Relaxed point defects in HfGeRu2 (Fm-3m)

Each is one defect in a periodic cell, named by the atoms that it adds and removes. Nearby atoms may have rearranged, and its site needn't be the most stable one. Unless it was free, the lattice is the bulk crystal's, which may come from another functional.

One interstitial Ru atom (Ge13Hf13Ru27, charge +2), loosely relaxed in r2SCAN:
53
Lattice="9.323 -3.1077 0 0 -9.323 -3.1077 -3.1077 0 -9.323" pbc="T T T"
Hf 6.175 -12.393 -12.416
Ru 4.674 -10.849 -10.875
Ru -1.574 -7.784 -10.879
Ru 1.584 -7.762 -10.868
Ru 4.679 -7.74 -10.887
Ge 0.003 -6.216 -9.383
Ge 6.215 -6.207 -9.355
Ge 3.108 -3.126 -9.368
Hf 0.033 -9.337 -9.342
Ge 3.131 -9.312 -9.315
Hf 6.209 -9.325 -9.345
Hf 3.109 -6.191 -9.345
Hf 0.008 -3.109 -9.253
Ru 4.635 -10.884 -7.767
Ru -1.584 -7.829 -7.842
Ru 1.553 -7.775 -7.818
Ru 4.669 -7.754 -7.8
Ru -1.567 -4.702 -7.846
Ru 1.516 -4.703 -7.783
Ru 4.686 -4.68 -7.8
Ru -1.529 -1.53 -7.785
Ru 1.572 -1.527 -7.788
Hf -0.163 -6.383 -6.387
Hf 3.123 -3.063 -6.385
Hf 6.312 -6.276 -6.303
Ge -0.005 -9.365 -6.246
Ge 6.182 -9.327 -6.228
Hf 3.111 -9.187 -6.218
Ge 3.136 -6.212 -6.25
Ge -0.013 -3.06 -6.24
Ge 6.248 -3.147 -6.235
Ru 1.081 -4.916 -4.896
Ru 4.972 -4.77 -4.762
Ru 7.727 -10.895 -4.674
Ru 1.485 -7.757 -4.694
Ru 4.696 -7.76 -4.682
Ru 7.729 -7.773 -4.683
Ru 7.872 -4.689 -4.687
Ru 4.752 -10.771 -4.555
Ru 1.63 -1.514 -4.644
Ru 2.904 -4.119 -4.128
Ge 3.107 -9.301 -3.092
Hf 6.263 -9.267 -3.085
Hf 3.121 -6.377 -3.072
Ge -0.046 -6.232 -3.078
Ge 6.285 -6.202 -3.124
Hf 0.035 -3.108 -3.116
Hf 6.237 -3.125 -3.134
Ge 3.155 -2.548 -2.649
Ru 7.788 -4.656 -1.571
Ru 4.63 -4.639 -1.59
Ru 1.595 -4.64 -1.541
Ru 1.481 -1.454 -1.476

One interstitial Ru atom (Ge13Hf13Ru27, charge +4), loosely relaxed in r2SCAN:
53
Lattice="9.323 -3.1077 0 0 -9.323 -3.1077 -3.1077 0 -9.323" pbc="T T T"
Ru 4.674 -10.849 -10.876
Ru -1.576 -7.792 -10.874
Ru 1.586 -7.769 -10.869
Ru 4.682 -7.726 -10.887
Ge 0.01 -6.218 -9.39
Ge 3.106 -3.121 -9.364
Hf 0.033 -9.344 -9.339
Ge 3.132 -9.312 -9.316
Hf 6.211 -9.324 -9.339
Hf 3.108 -6.192 -9.345
Ge 6.219 -6.204 -9.345
Hf 0.015 -3.11 -9.262
Ru 4.638 -10.886 -7.763
Ru -1.585 -7.847 -7.848
Ru 1.56 -7.788 -7.826
Ru 4.677 -7.757 -7.802
Ru -1.569 -4.704 -7.838
Ru 1.519 -4.707 -7.784
Ru 4.674 -4.672 -7.798
Ru -1.528 -1.543 -7.788
Ru 1.575 -1.522 -7.793
Hf -0.156 -6.407 -6.425
Hf 3.112 -3.057 -6.386
Hf 6.3 -6.271 -6.287
Ge 3.14 -6.216 -6.267
Ge 6.23 -3.139 -6.251
Ge -0.007 -3.031 -6.271
Ge -0.001 -9.361 -6.244
Ge 6.184 -9.32 -6.231
Hf 3.117 -9.186 -6.215
Ru 1.031 -4.933 -4.892
Ru 4.936 -4.748 -4.753
Ru 7.738 -10.882 -4.672
Ru 7.782 -7.774 -4.689
Ru 1.497 -7.745 -4.698
Ru 4.702 -7.749 -4.676
Ru 7.85 -4.696 -4.683
Ru 4.764 -10.766 -4.563
Ru 1.638 -1.525 -4.635
Ru 2.844 -4.134 -4.124
Hf 9.288 -12.396 -3.101
Ge 3.109 -9.308 -3.089
Hf 6.271 -9.255 -3.093
Hf 3.116 -6.385 -3.057
Ge 6.276 -6.209 -3.119
Hf 0.035 -3.085 -3.096
Hf 6.243 -3.118 -3.129
Ge -0.035 -6.267 -3.028
Ge 3.17 -2.549 -2.658
Ru 4.635 -4.635 -1.599
Ru 7.786 -4.65 -1.573
Ru 1.597 -4.631 -1.537
Ru 1.485 -1.453 -1.473

One interstitial Ru atom (Ge13Hf13Ru27, charge -2), loosely relaxed in r2SCAN:
53
Lattice="9.323 -3.1077 0 0 -9.323 -3.1077 -3.1077 0 -9.323" pbc="T T T"
Hf 6.143 -12.395 -12.406
Ru 4.662 -10.86 -10.856
Ru -1.575 -7.776 -10.902
Ru 1.567 -7.77 -10.893
Ru 4.657 -7.755 -10.883
Hf 0.032 -9.329 -9.362
Hf 6.208 -9.335 -9.356
Ge -0.001 -6.219 -9.389
Ge 6.174 -6.216 -9.379
Ge 3.118 -3.141 -9.364
Ge 3.115 -9.323 -9.308
Hf 3.083 -6.213 -9.34
Hf 0 -3.095 -9.247
Ru -1.549 -4.726 -7.867
Ru 4.643 -10.844 -7.765
Ru -1.579 -7.832 -7.844
Ru 1.534 -7.774 -7.809
Ru 4.674 -7.766 -7.818
Ru 1.533 -4.695 -7.794
Ru 4.668 -4.697 -7.813
Ru -1.532 -1.522 -7.799
Ru 1.568 -1.534 -7.783
Ge -0.043 -9.362 -6.251
Hf -0.095 -6.325 -6.327
Hf 6.315 -6.305 -6.349
Hf 3.111 -3.104 -6.319
Ge 6.214 -9.35 -6.237
Hf 3.105 -9.174 -6.211
Ge 3.108 -6.156 -6.171
Ge -0.01 -3.108 -6.227
Ge 6.26 -3.135 -6.235
Ru 1.191 -4.815 -4.816
Ru 5.036 -4.826 -4.823
Ru 7.797 -10.914 -4.687
Ru 1.504 -7.774 -4.673
Ru 4.694 -7.786 -4.687
Ru 7.694 -7.81 -4.716
Ru 7.879 -4.699 -4.726
Ru 4.921 -10.812 -4.582
Ru 1.602 -1.514 -4.648
Ru 3.106 -3.951 -3.966
Ge 3.107 -9.355 -3.187
Hf 6.227 -3.137 -3.158
Hf 6.269 -9.281 -3.079
Hf 3.113 -6.321 -3.125
Ge -0.043 -6.222 -3.137
Ge 6.279 -6.221 -3.148
Hf -0.014 -3.138 -3.145
Ge 3.102 -2.41 -2.485
Ru 4.626 -4.651 -1.564
Ru 7.687 -4.675 -1.583
Ru 1.564 -4.648 -1.553
Ru 1.281 -1.478 -1.494

One interstitial Ru atom (Ge13Hf13Ru27, charge -4), loosely relaxed in r2SCAN:
53
Lattice="9.323 -3.1077 0 0 -9.323 -3.1077 -3.1077 0 -9.323" pbc="T T T"
Ru 4.748 -10.799 -10.915
Ru -1.553 -7.759 -10.89
Ru 1.573 -7.731 -10.886
Ru 4.675 -7.74 -10.895
Ge 0.011 -6.214 -9.381
Ge 6.2 -6.199 -9.358
Ge 3.112 -3.156 -9.437
Hf -0.005 -9.289 -9.329
Hf 6.215 -9.304 -9.333
Ge 3.115 -9.238 -9.325
Hf 3.109 -6.19 -9.325
Hf 6.174 -3.105 -9.304
Hf -0.009 -3.111 -9.204
Ru 4.633 -10.709 -7.779
Ru -1.622 -7.813 -7.829
Ru 1.554 -7.726 -7.8
Ru 4.666 -7.714 -7.794
Ru -1.531 -4.724 -7.839
Ru 1.52 -4.692 -7.769
Ru 4.658 -4.669 -7.783
Ru -1.563 -1.515 -7.769
Ru 1.441 -1.428 -7.826
Hf 3.064 -2.895 -6.539
Hf -0.115 -6.339 -6.317
Hf 6.332 -6.309 -6.323
Ge -0.017 -9.361 -6.243
Ge 6.166 -9.347 -6.214
Hf 3.096 -9.237 -6.206
Ge 6.171 -3.163 -6.159
Ge 3.118 -6.164 -6.146
Ge 0.067 -3.138 -6.133
Ru 7.707 -10.929 -4.679
Ru 1.483 -7.854 -4.654
Ru 4.66 -7.857 -4.665
Ru 7.674 -7.835 -4.679
Ru 1.157 -5.019 -4.709
Ru 5.104 -5.032 -4.658
Ru 7.917 -4.702 -4.697
Ru 1.627 -1.38 -4.678
Ru 4.71 -10.839 -4.587
Ru 3.144 -3.796 -4.476
Hf 3.103 -6.22 -3.162
Hf 0.096 -3.138 -3.203
Hf 6.164 -3.136 -3.209
Hf 6.228 -9.313 -3.091
Ge 3.072 -9.249 -3.118
Ge -0.041 -6.26 -3.081
Ge 6.333 -6.278 -3.061
Ge 3.102 -2.821 -2.562
Ru 7.788 -4.672 -1.586
Ru 1.553 -4.66 -1.533
Ru 4.667 -4.662 -1.545
Ru 1.482 -1.513 -1.49

One interstitial Ru atom (Ge13Hf13Ru27, charge +3, atomic moments summing to 1 μB), loosely relaxed in r2SCAN:
53
Lattice="9.323 -3.1077 0 0 -9.323 -3.1077 -3.1077 0 -9.323" pbc="T T T"
Hf 6.177 -12.396 -12.421
Ru 4.674 -10.849 -10.874
Ru -1.574 -7.787 -10.877
Ru 1.584 -7.766 -10.869
Ru 4.681 -7.734 -10.887
Ge 0.007 -6.216 -9.386
Ge 3.107 -3.124 -9.366
Hf 0.033 -9.341 -9.34
Ge 3.131 -9.312 -9.315
Hf 6.21 -9.324 -9.341
Hf 3.108 -6.192 -9.344
Ge 6.216 -6.206 -9.349
Hf 0.011 -3.11 -9.257
Ru 4.638 -10.887 -7.766
Ru -1.584 -7.837 -7.845
Ru 1.555 -7.782 -7.821
Ru 4.673 -7.758 -7.801
Ru -1.568 -4.704 -7.842
Ru 1.516 -4.705 -7.784
Ru 4.68 -4.677 -7.8
Ru -1.529 -1.537 -7.787
Ru 1.573 -1.524 -7.791
Hf -0.16 -6.394 -6.405
Hf 3.116 -3.059 -6.388
Hf 6.306 -6.274 -6.297
Ge 3.137 -6.215 -6.259
Ge -0.013 -3.045 -6.257
Ge -0.003 -9.363 -6.245
Ge 6.183 -9.324 -6.229
Hf 3.114 -9.188 -6.216
Ge 6.24 -3.141 -6.246
Ru 1.061 -4.925 -4.896
Ru 4.954 -4.757 -4.759
Ru 7.733 -10.888 -4.671
Ru 4.7 -7.754 -4.68
Ru 7.758 -7.772 -4.686
Ru 1.492 -7.75 -4.695
Ru 7.86 -4.692 -4.685
Ru 4.758 -10.768 -4.559
Ru 1.633 -1.523 -4.638
Ru 2.877 -4.121 -4.125
Ge 3.108 -9.304 -3.091
Hf 6.267 -9.262 -3.089
Hf 3.119 -6.379 -3.065
Ge -0.043 -6.25 -3.055
Ge 6.281 -6.207 -3.122
Hf 0.035 -3.096 -3.106
Hf 6.241 -3.12 -3.13
Ge 3.162 -2.549 -2.647
Ru 7.786 -4.654 -1.572
Ru 4.633 -4.637 -1.596
Ru 1.594 -4.634 -1.541
Ru 1.481 -1.453 -1.474

One interstitial Ru atom (Ge13Hf13Ru27, charge +1, atomic moments summing to 1 μB), loosely relaxed in r2SCAN:
53
Lattice="9.323 -3.1077 0 0 -9.323 -3.1077 -3.1077 0 -9.323" pbc="T T T"
Hf 6.161 -12.396 -12.412
Ru 4.669 -10.85 -10.874
Ru -1.579 -7.784 -10.886
Ru 1.578 -7.763 -10.868
Ru 4.667 -7.745 -10.886
Hf 6.208 -9.328 -9.351
Ge 0 -6.22 -9.375
Ge 6.209 -6.21 -9.366
Ge 3.101 -3.131 -9.364
Hf 0.031 -9.331 -9.34
Ge 3.122 -9.317 -9.312
Hf 3.102 -6.19 -9.341
Hf 0.002 -3.113 -9.259
Ru -1.557 -4.717 -7.862
Ru 4.637 -10.864 -7.768
Ru -1.587 -7.824 -7.837
Ru 1.549 -7.766 -7.811
Ru 4.663 -7.758 -7.809
Ru 1.513 -4.696 -7.785
Ru 4.682 -4.683 -7.8
Ru -1.527 -1.53 -7.789
Ru 1.564 -1.533 -7.786
Hf 3.114 -3.074 -6.366
Hf -0.135 -6.344 -6.338
Hf 6.321 -6.302 -6.338
Ge -0.018 -9.354 -6.248
Ge 6.186 -9.338 -6.232
Hf 3.103 -9.18 -6.223
Ge 3.115 -6.194 -6.223
Ge -0.019 -3.079 -6.227
Ge 6.263 -3.133 -6.232
Ru 1.145 -4.833 -4.855
Ru 5.051 -4.813 -4.798
Ru 7.717 -10.902 -4.674
Ru 1.477 -7.765 -4.686
Ru 4.684 -7.768 -4.688
Ru 7.696 -7.795 -4.694
Ru 7.883 -4.685 -4.69
Ru 1.616 -1.523 -4.652
Ru 4.742 -10.778 -4.558
Ru 3.067 -4.111 -4.088
Ge 3.102 -9.3 -3.094
Hf 6.251 -9.276 -3.081
Hf 3.108 -6.372 -3.082
Ge -0.055 -6.218 -3.117
Ge 6.297 -6.217 -3.125
Hf 0.016 -3.119 -3.129
Hf 6.227 -3.127 -3.137
Ge 3.117 -2.522 -2.645
Ru 7.772 -4.657 -1.568
Ru 1.586 -4.647 -1.561
Ru 4.633 -4.644 -1.58
Ru 1.461 -1.449 -1.474

One interstitial Ru atom (Ge13Hf13Ru27, charge -1, atomic moments summing to 1 μB), loosely relaxed in r2SCAN:
53
Lattice="9.323 -3.1077 0 0 -9.323 -3.1077 -3.1077 0 -9.323" pbc="T T T"
Hf 6.15 -12.395 -12.409
Ru 4.666 -10.854 -10.866
Ru -1.577 -7.777 -10.893
Ru 1.569 -7.764 -10.881
Ru 4.659 -7.749 -10.887
Hf 6.204 -9.331 -9.352
Ge 0.001 -6.22 -9.38
Ge 6.195 -6.211 -9.375
Ge 3.105 -3.141 -9.364
Hf 0.033 -9.328 -9.348
Ge 3.118 -9.317 -9.31
Hf 3.095 -6.2 -9.342
Hf -0.001 -3.105 -9.253
Ru -1.55 -4.73 -7.872
Ru 4.638 -10.847 -7.762
Ru -1.59 -7.832 -7.842
Ru 1.545 -7.766 -7.811
Ru 4.667 -7.761 -7.815
Ru 1.521 -4.694 -7.794
Ru 4.677 -4.69 -7.813
Ru -1.525 -1.522 -7.792
Ru 1.564 -1.536 -7.783
Hf 6.323 -6.308 -6.35
Hf -0.117 -6.333 -6.329
Hf 3.113 -3.093 -6.344
Ge -0.031 -9.358 -6.249
Ge 6.195 -9.346 -6.232
Hf 3.102 -9.172 -6.215
Ge 3.112 -6.161 -6.185
Ge -0.013 -3.106 -6.225
Ge 6.265 -3.135 -6.231
Ru 1.164 -4.833 -4.83
Ru 5.066 -4.833 -4.824
Ru 7.741 -10.914 -4.679
Ru 1.481 -7.774 -4.678
Ru 4.681 -7.781 -4.685
Ru 7.683 -7.812 -4.705
Ru 7.897 -4.695 -4.707
Ru 4.802 -10.792 -4.559
Ru 1.614 -1.511 -4.647
Ru 3.105 -4.026 -4.043
Ge 3.103 -9.3 -3.122
Hf 6.255 -9.281 -3.08
Hf 3.108 -6.335 -3.108
Ge -0.052 -6.215 -3.129
Ge 6.293 -6.219 -3.143
Hf 0.011 -3.132 -3.139
Hf 6.221 -3.136 -3.148
Ge 3.101 -2.477 -2.583
Ru 4.63 -4.653 -1.569
Ru 7.74 -4.667 -1.577
Ru 1.575 -4.65 -1.553
Ru 1.397 -1.452 -1.471

One interstitial Ru atom (Ge13Hf13Ru27, charge -3, atomic moments summing to 1 μB), loosely relaxed in r2SCAN:
53
Lattice="9.323 -3.1077 0 0 -9.323 -3.1077 -3.1077 0 -9.323" pbc="T T T"
Hf 6.142 -12.397 -12.402
Ru 4.657 -10.859 -10.852
Ru -1.578 -7.776 -10.898
Ru 1.567 -7.769 -10.894
Ru 4.654 -7.758 -10.883
Hf 0.031 -9.328 -9.364
Hf 6.209 -9.335 -9.355
Ge 0 -6.212 -9.395
Ge 6.169 -6.213 -9.379
Ge 3.121 -3.141 -9.359
Ge 3.111 -9.326 -9.307
Hf 3.082 -6.213 -9.34
Hf -0.001 -3.096 -9.253
Ru -1.546 -4.73 -7.866
Ru 4.659 -10.83 -7.765
Ru -1.576 -7.831 -7.845
Ru 1.53 -7.771 -7.812
Ru 4.675 -7.762 -7.817
Ru 1.54 -4.682 -7.802
Ru 4.663 -4.692 -7.819
Ru -1.532 -1.52 -7.798
Ru 1.566 -1.534 -7.779
Hf 6.317 -6.308 -6.352
Hf -0.087 -6.324 -6.33
Hf 3.107 -3.111 -6.292
Ge -0.045 -9.362 -6.249
Ge 6.22 -9.353 -6.234
Hf 3.106 -9.164 -6.223
Ge 3.106 -6.143 -6.157
Ge -0.001 -3.113 -6.227
Ge 6.254 -3.137 -6.234
Ru 1.178 -4.827 -4.826
Ru 5.046 -4.837 -4.841
Ru 7.81 -10.917 -4.689
Ru 1.511 -7.79 -4.665
Ru 4.691 -7.798 -4.683
Ru 7.689 -7.816 -4.713
Ru 7.881 -4.703 -4.731
Ru 4.946 -10.824 -4.594
Ru 1.59 -1.507 -4.645
Ru 3.116 -3.933 -3.934
Ge 3.108 -9.366 -3.199
Ge 6.269 -6.222 -3.15
Hf -0.016 -3.145 -3.153
Hf 6.228 -3.146 -3.17
Hf 6.267 -9.286 -3.078
Hf 3.109 -6.302 -3.128
Ge -0.037 -6.226 -3.14
Ge 3.099 -2.372 -2.477
Ru 4.641 -4.653 -1.551
Ru 7.682 -4.679 -1.59
Ru 1.545 -4.644 -1.542
Ru 1.257 -1.485 -1.498

One interstitial Hf atom (Ge13Hf14Ru26, charge +2, atomic moments summing to 2 μB), loosely relaxed in r2SCAN:
53
Lattice="9.323 -3.1077 0 0 -9.323 -3.1077 -3.1077 0 -9.323" pbc="T T T"
Ru 4.645 -10.9 -10.851
Ru -1.591 -7.842 -10.892
Ru 1.582 -7.832 -10.877
Ru 4.676 -7.795 -10.884
Hf -0.022 -9.365 -9.378
Ge 3.097 -9.353 -9.353
Ge -0.028 -6.241 -9.382
Ge 6.214 -6.229 -9.374
Hf 0.001 -3.121 -9.394
Hf 6.203 -9.383 -9.338
Hf 3.128 -6.263 -9.332
Ge 3.117 -3.162 -9.346
Hf 6.139 -3.106 -9.308
Ru 1.435 -7.742 -7.892
Ru 4.768 -7.73 -7.851
Ru -1.532 -4.693 -7.851
Ru 4.656 -10.877 -7.796
Ru -1.586 -7.827 -7.81
Ru 1.535 -4.675 -7.827
Ru 4.658 -4.679 -7.798
Ru -1.543 -1.586 -7.824
Ru 1.553 -1.581 -7.804
Hf 3.077 -8.734 -6.326
Hf -0.069 -6.27 -6.3
Hf 6.309 -6.263 -6.296
Ge 3.108 -6.016 -6.287
Ge 0.011 -3.126 -6.277
Hf 3.084 -3.11 -6.274
Ge -0.065 -9.346 -6.245
Ge 6.259 -9.343 -6.243
Ge 6.212 -3.157 -6.243
Ru 1.436 -4.805 -4.785
Ru 4.794 -4.81 -4.778
Ru 7.789 -10.913 -4.697
Ru 1.446 -7.778 -4.655
Ru 4.784 -7.798 -4.678
Ru 7.794 -7.794 -4.696
Ru 7.797 -4.704 -4.706
Ru 1.53 -1.532 -4.682
Ru 4.9 -10.858 -4.579
Hf 3.106 -3.892 -3.252
Ge 3.111 -9.423 -3.134
Hf 6.286 -9.319 -3.086
Hf 3.121 -6.543 -3.139
Ge -0.039 -6.259 -3.12
Ge 6.265 -6.261 -3.119
Hf -0.041 -3.152 -3.14
Hf 6.25 -3.158 -3.14
Ge 3.121 -1.678 -2.848
Ru 4.701 -4.802 -1.552
Ru 7.716 -4.703 -1.58
Ru 1.5 -4.801 -1.545
Ru 1.315 -1.521 -1.512

One interstitial Hf atom (Ge13Hf14Ru26, charge +4), loosely relaxed in r2SCAN:
53
Lattice="9.323 -3.1077 0 0 -9.323 -3.1077 -3.1077 0 -9.323" pbc="T T T"
Ru 4.687 -10.839 -10.954
Ru -1.561 -7.744 -10.951
Ru 4.7 -7.761 -10.935
Ru 1.558 -7.739 -10.927
Ge 3.161 -3.126 -9.452
Hf -0.048 -9.267 -9.389
Ge 3.128 -9.276 -9.374
Hf 6.224 -9.331 -9.389
Ge 0.003 -6.27 -9.361
Hf 3.144 -6.27 -9.37
Ge 6.202 -6.224 -9.346
Hf 0.024 -3.131 -8.727
Ru 4.689 -10.844 -7.936
Ru 4.685 -4.709 -7.854
Ru -1.592 -7.804 -7.82
Ru 1.556 -7.812 -7.823
Ru 4.668 -7.804 -7.811
Ru -1.611 -4.762 -7.769
Ru 1.589 -4.83 -7.782
Ru -1.609 -1.49 -7.759
Ru 1.591 -1.411 -7.795
Hf 3.106 -3.117 -6.599
Ge 6.192 -9.354 -6.251
Ge -0.03 -9.336 -6.269
Hf 3.102 -9.331 -6.27
Hf -0.048 -6.32 -6.287
Ge 3.131 -6.312 -6.282
Hf 6.232 -6.277 -6.281
Ge 6.209 -3.103 -6.275
Ge -0.062 -3.102 -6.023
Ru 1.475 -4.797 -4.839
Ru 4.731 -4.754 -4.829
Ru 1.485 -1.469 -4.813
Ru 7.733 -10.894 -4.717
Ru 1.558 -7.801 -4.713
Ru 4.661 -7.793 -4.716
Ru 7.783 -7.783 -4.704
Ru 7.747 -4.664 -4.7
Ru 4.746 -10.791 -4.623
Hf 3.053 -3.174 -3.959
Hf 3.115 -6.256 -3.179
Ge 0.007 -6.227 -3.183
Ge 6.227 -6.227 -3.167
Hf 6.207 -3.125 -3.171
Hf 9.295 -12.408 -3.149
Ge 3.098 -9.272 -3.126
Hf 6.256 -9.269 -3.13
Hf -0.022 -3.109 -3.133
Ge 3.147 -3.054 -1.709
Ru 4.713 -4.732 -1.552
Ru 7.768 -4.671 -1.611
Ru 1.534 -4.703 -1.544
Ru 1.479 -1.504 -1.539

One interstitial Hf atom (Ge13Hf14Ru26, charge -2), loosely relaxed in r2SCAN:
53
Lattice="9.323 -3.1077 0 0 -9.323 -3.1077 -3.1077 0 -9.323" pbc="T T T"
Hf 6.106 -12.367 -12.371
Ru 4.648 -10.798 -10.881
Ru -1.602 -7.778 -10.859
Ru 1.581 -7.782 -10.858
Ru 4.649 -7.727 -10.91
Hf 6.185 -9.314 -9.354
Ge 0.02 -6.227 -9.36
Ge 6.158 -6.197 -9.398
Ge 3.067 -3.154 -9.386
Hf 0.006 -9.318 -9.323
Ge 3.11 -9.285 -9.305
Hf 3.071 -6.185 -9.326
Hf -0.018 -3.095 -9.242
Ru -1.495 -4.783 -7.906
Ru 4.654 -4.68 -7.85
Ru 4.61 -10.775 -7.762
Ru -1.598 -7.794 -7.819
Ru 1.525 -7.761 -7.786
Ru 4.635 -7.735 -7.83
Ru 1.509 -4.687 -7.755
Ru -1.526 -1.505 -7.78
Ru 1.541 -1.505 -7.793
Hf 6.411 -6.414 -6.482
Hf 3.08 -3.025 -6.424
Hf -0.078 -6.292 -6.262
Ge 6.156 -9.371 -6.238
Ge -0.047 -9.328 -6.241
Hf 3.075 -9.168 -6.22
Ge 0.029 -3.1 -6.187
Ge 6.17 -3.104 -6.174
Ge 3.131 -6.122 -6.147
Ru 5.296 -5.098 -4.993
Ru 1.318 -4.787 -4.771
Ru 7.702 -10.897 -4.685
Ru 4.659 -7.856 -4.704
Ru 7.716 -7.796 -4.699
Ru -1.381 -1.567 -4.682
Ru 1.616 -1.547 -4.673
Ru 4.702 -10.835 -4.589
Ru 1.448 -7.773 -4.643
Hf 3.554 -4.089 -4.108
Hf 6.213 -3.13 -3.151
Ge 3.102 -9.304 -3.105
Hf 6.228 -9.288 -3.119
Ge -0.037 -6.176 -3.131
Ge 6.234 -6.204 -3.052
Hf 0.015 -3.117 -3.143
Hf 3.076 -6.412 -3.048
Ge 2.889 -2.507 -2.615
Ru 7.743 -4.653 -1.573
Ru 1.566 -4.643 -1.576
Ru 4.591 -4.625 -1.493
Ru 1.373 -1.387 -1.406

One interstitial Hf atom (Ge13Hf14Ru26, charge -4), loosely relaxed in r2SCAN:
53
Lattice="9.323 -3.1077 0 0 -9.323 -3.1077 -3.1077 0 -9.323" pbc="T T T"
Ru 4.715 -10.896 -10.927
Ru -1.598 -7.819 -10.904
Ru 1.588 -7.757 -10.871
Ru 4.711 -7.736 -10.75
Hf -0.001 -9.31 -9.362
Ge -0.017 -6.204 -9.411
Hf 3.068 -6.199 -9.358
Ge 3.07 -3.094 -9.387
Hf 6.174 -9.372 -9.313
Ge 3.091 -9.346 -9.284
Ge 6.265 -6.209 -9.328
Hf 0.013 -3.094 -9.269
Ru 4.55 -10.988 -7.86
Ru -1.648 -7.848 -7.864
Ru 1.518 -4.693 -7.905
Ru 4.674 -4.691 -7.853
Ru 1.533 -7.761 -7.839
Ru 4.655 -7.748 -7.774
Ru -1.604 -4.696 -7.806
Ru -1.536 -1.55 -7.786
Ru 1.55 -1.516 -7.7
Hf -0.204 -6.41 -6.42
Hf 3.113 -3.125 -6.398
Hf 6.241 -6.22 -6.27
Ge 6.184 -3.155 -6.265
Ge 0.032 -9.376 -6.246
Ge 6.15 -9.353 -6.203
Hf 3.139 -9.27 -6.231
Ge 3.178 -6.194 -6.243
Ge 0.119 -3.102 -6.157
Ru 1.269 -5.135 -5.119
Ru 7.759 -7.781 -4.782
Ru 7.829 -10.935 -4.679
Ru 1.559 -7.909 -4.718
Ru 4.685 -7.677 -4.707
Ru 4.768 -4.673 -4.73
Ru 7.795 -4.658 -4.717
Ru 1.522 -1.435 -4.678
Ru 5.033 -10.427 -4.214
Hf 2.413 -3.755 -3.762
Ge 6.168 -6.158 -3.181
Ge 3.082 -9.352 -3.124
Hf 3.095 -6.372 -3.135
Ge 0.12 -6.166 -3.14
Hf -0.168 -3.133 -3.125
Hf 6.253 -3.11 -3.121
Hf 6.459 -9.118 -2.973
Ge 3.831 -2.4 -2.43
Ru 4.542 -4.714 -1.703
Ru 1.506 -1.686 -1.671
Ru 7.727 -4.673 -1.573
Ru 1.513 -4.703 -1.432
Hf 0.015 -0.041 -0.058

One interstitial Hf atom (Ge13Hf14Ru26, charge +3, atomic moments summing to 1 μB), loosely relaxed in r2SCAN:
53
Lattice="9.323 -3.1077 0 0 -9.323 -3.1077 -3.1077 0 -9.323" pbc="T T T"
Ru -1.565 -7.748 -10.952
Ru 4.677 -10.845 -10.948
Ru 4.694 -7.764 -10.933
Ru 1.557 -7.742 -10.925
Hf -0.046 -9.267 -9.39
Ge 3.127 -9.282 -9.372
Hf 6.221 -9.332 -9.391
Ge 0.002 -6.267 -9.362
Hf 3.148 -6.272 -9.367
Ge 3.157 -3.125 -9.442
Ge 6.203 -6.226 -9.347
Hf 0.019 -3.119 -8.736
Ru 4.702 -10.837 -7.929
Ru 4.685 -4.709 -7.855
Ru -1.587 -7.802 -7.821
Ru 1.558 -7.81 -7.823
Ru 4.671 -7.802 -7.808
Ru -1.609 -4.764 -7.775
Ru 1.59 -4.825 -7.793
Ru -1.611 -1.486 -7.756
Ru 1.593 -1.411 -7.794
Hf 3.098 -3.128 -6.57
Ge -0.027 -9.336 -6.264
Hf 3.104 -9.326 -6.269
Hf -0.044 -6.312 -6.291
Ge 3.127 -6.304 -6.282
Hf 6.237 -6.272 -6.285
Ge 6.207 -3.103 -6.274
Ge 6.193 -9.353 -6.248
Ge -0.053 -3.108 -6.033
Ru 1.467 -4.803 -4.828
Ru 4.733 -4.758 -4.828
Ru 1.479 -1.461 -4.809
Ru 7.738 -10.891 -4.715
Ru 1.556 -7.801 -4.712
Ru 4.662 -7.79 -4.718
Ru 7.779 -7.783 -4.702
Ru 7.751 -4.665 -4.705
Ru 4.753 -10.788 -4.638
Hf 3.065 -3.158 -3.96
Hf 3.115 -6.258 -3.178
Ge 0.004 -6.227 -3.178
Ge 6.226 -6.226 -3.164
Hf 6.217 -3.126 -3.172
Hf 9.291 -12.407 -3.144
Ge 3.099 -9.275 -3.127
Hf 6.254 -9.271 -3.132
Hf -0.025 -3.11 -3.136
Ge 3.142 -3.071 -1.722
Ru 1.521 -4.717 -1.558
Ru 4.727 -4.746 -1.556
Ru 7.769 -4.67 -1.609
Ru 1.469 -1.496 -1.539
